Relaxed point defects in MnFeCo6 (Amm2)

Each is one defect in a periodic cell, named by the atoms that it adds and removes. Nearby atoms may have rearranged, and its site needn't be the most stable one. Unless it was free, the lattice is the bulk crystal's, which may come from another functional.

One interstitial Si atom (Co48Fe8Mn8Si, net moment 138.8 μB), relaxed in r2SCAN with the lattice free:
65
Lattice="0 -5.7844 -8.052 -7.9874 -5.7844 0 -7.9874 5.7844 0" pbc="T T T"
Mn -7.986 -11.491 -7.991
Co -10.004 -10.056 -7.983
Co -5.968 -10.056 -7.983
Co -7.986 -8.677 -7.983
Co -10.004 -7.298 -7.983
Co -5.968 -7.298 -7.983
Mn -7.986 -5.863 -7.991
Mn -11.98 -5.785 -7.988
Mn -3.992 -5.785 -7.988
Co -9.934 -4.299 -7.966
Co -6.038 -4.299 -7.966
Co -11.927 -2.893 -7.954
Co -4.045 -2.893 -7.954
Co -9.934 -1.487 -7.966
Co -6.038 -1.487 -7.966
Si -7.986 -2.893 -6.973
Co -7.986 -10.055 -5.964
Co -7.986 -7.3 -5.964
Fe -10.021 -5.821 -5.992
Fe -5.951 -5.821 -5.992
Fe -13.939 -5.749 -5.992
Fe -2.033 -5.749 -5.992
Co -11.976 -4.342 -5.98
Co -3.996 -4.342 -5.98
Co -13.962 -2.893 -5.958
Co -2.011 -2.893 -5.958
Co -11.976 -1.444 -5.98
Co -3.996 -1.444 -5.98
Co -7.986 -4.687 -5.872
Co -10.01 -2.893 -5.871
Co -5.962 -2.893 -5.871
Co -7.986 -1.099 -5.872
Mn -7.986 -2.893 -4.09
Co -7.986 -5.789 -3.965
Mn -11.957 -2.893 -3.974
Mn -4.016 -2.893 -3.974
Co -13.968 -1.406 -3.951
Co -2.004 -1.406 -3.951
Co -11.98 0 -3.95
Co -7.986 0.003 -3.965
Co -3.992 -0.001 -3.95
Co -9.991 1.405 -3.951
Co -5.981 1.405 -3.951
Co -9.984 -4.405 -3.944
Co -5.988 -4.405 -3.944
Co -9.984 -1.38 -3.944
Co -5.988 -1.38 -3.944
Mn -7.986 2.892 -3.868
Co -7.986 -6.896 -2.058
Co -7.986 1.11 -2.058
Co -7.986 -4.279 -1.982
Fe -13.911 -2.893 -2.006
Fe -9.983 -2.893 -1.977
Fe -5.989 -2.893 -1.977
Fe -2.061 -2.893 -2.007
Co -7.986 -1.507 -1.982
Co -11.983 -1.448 -1.95
Co -3.99 -1.448 -1.95
Co -11.977 1.447 -1.95
Co -3.995 1.447 -1.95
Co -13.943 0.036 -1.932
Co -10.017 -0.037 -1.932
Co -5.955 -0.037 -1.932
Co -2.03 0.036 -1.932
Co -7.986 2.892 -0.963
